Relaxed crystal structures

Th3N4 (R-3m), relaxed in r2SCAN+rVV10:
{"group": "R-3m", "cell": {"a": 3.868, "c": 27.27}, "sites": [["Th", "3a", 0, 0, 0], ["Th", "6c", 0, 0, 0.2221], ["N", "6c", 0, 0, 0.1324], ["N", "6c", 0, 0, 0.3771]]}

ThHf2N4 (Pnma), relaxed in r2SCAN+rVV10:
{"group": "Pnma", "cell": {"a": 9.795, "b": 3.276, "c": 11.44}, "sites": [["Th", "4c", 0.7548, 0.25, 0.6511], ["Hf", "4c", 0.4233, 0.25, 0.1108], ["Hf", "4c", 0.4244, 0.25, 0.6082], ["N", "4c", 0.2089, 0.25, 0.173], ["N", "4c", 0.1264, 0.25, 0.4694], ["N", "4c", 0.5237, 0.25, 0.784], ["N", "4c", 0.4211, 0.25, 0.4222]]}

LaTh2ON3 (Pnma), relaxed in r2SCAN+rVV10:
{"group": "Pnma", "cell": {"a": 10.54, "b": 3.648, "c": 12.23}, "sites": [["La", "4c", 0.75, 0.25, 0.645], ["Th", "4c", 0.4285, 0.25, 0.1217], ["Th", "4c", 0.4152, 0.25, 0.6136], ["N", "4c", 0.2206, 0.25, 0.1866], ["O", "4c", 0.1321, 0.25, 0.4815], ["N", "4c", 0.4876, 0.25, 0.7962], ["N", "4c", 0.4221, 0.25, 0.4139]]}

BaTh2N3F (Pnma), relaxed in r2SCAN+rVV10:
{"group": "Pnma", "cell": {"a": 11.167, "b": 3.864, "c": 11.632}, "sites": [["Ba", "4c", 0.7515, 0.25, 0.6296], ["Th", "4c", 0.4288, 0.25, 0.1515], ["Th", "4c", 0.4136, 0.25, 0.6094], ["N", "4c", 0.2227, 0.25, 0.1528], ["F", "4c", 0.1131, 0.25, 0.4839], ["N", "4c", 0.4855, 0.25, 0.797], ["N", "4c", 0.4359, 0.25, 0.3999]]}

LaTh2ON3 (R-3m), relaxed in r2SCAN+rVV10:
{"group": "R-3m", "cell": {"a": 3.855, "c": 55.317}, "sites": [["La", "6c", 0, 0, 0.1378], ["Th", "6c", 0, 0, 0.2508], ["Th", "6c", 0, 0, 0.3607], ["O", "6c", 0, 0, 0.1833], ["N", "6c", 0, 0, 0.0609], ["N", "6c", 0, 0, 0.3164], ["N", "6c", 0, 0, 0.4377]]}

CaTh2N3F (R-3m), relaxed in r2SCAN+rVV10:
{"group": "R-3m", "cell": {"a": 3.798, "c": 54.18}, "sites": [["Ca", "6c", 0, 0, 0.1375], ["Th", "6c", 0, 0, 0.2477], ["Th", "6c", 0, 0, 0.3618], ["F", "6c", 0, 0, 0.1813], ["N", "6c", 0, 0, 0.063], ["N", "6c", 0, 0, 0.3161], ["N", "6c", 0, 0, 0.4418]]}

SrTh2N3F (R-3m), relaxed in r2SCAN+rVV10:
{"group": "R-3m", "cell": {"a": 3.838, "c": 55.898}, "sites": [["Sr", "6c", 0, 0, 0.1351], ["Th", "6c", 0, 0, 0.2513], ["Th", "6c", 0, 0, 0.3606], ["F", "6c", 0, 0, 0.1813], ["N", "6c", 0, 0, 0.0605], ["N", "6c", 0, 0, 0.3166], ["N", "6c", 0, 0, 0.4374]]}

MgHf2N3F (R-3m), relaxed in r2SCAN+rVV10:
{"group": "R-3m", "cell": {"a": 3.308, "c": 50.471}, "sites": [["Mg", "6c", 0, 0, 0.1349], ["Hf", "6c", 0, 0, 0.2486], ["Hf", "6c", 0, 0, 0.3621], ["F", "6c", 0, 0, 0.1828], ["N", "6c", 0, 0, 0.062], ["N", "6c", 0, 0, 0.3161], ["N", "6c", 0, 0, 0.4415]]}

CaTh2N3F (R-3m), relaxed in r2SCAN+rVV10:
{"group": "R-3m", "cell": {"a": 3.785, "c": 54.797}, "sites": [["Ca", "3a", 0, 0, 0], ["Ca", "3b", 0, 0, 0.5], ["Th", "6c", 0, 0, 0.3848], ["Th", "6c", 0, 0, 0.2253], ["F", "6c", 0, 0, 0.1801], ["N", "6c", 0, 0, 0.3046], ["N", "6c", 0, 0, 0.0738], ["N", "6c", 0, 0, 0.4527]]}

CaTh2N3F (Cmcm), relaxed in r2SCAN+rVV10:
{"group": "Cmcm", "cell": {"a": 3.528, "b": 12.036, "c": 11.25}, "sites": [["Ca", "4c", 0, 0.1301, 0.25], ["Th", "8f", 0, 0.3659, 0.0644], ["N", "4a", 0, 0, 0], ["F", "4c", 0, 0.4946, 0.25], ["N", "8f", 0, 0.2618, 0.6085]]}
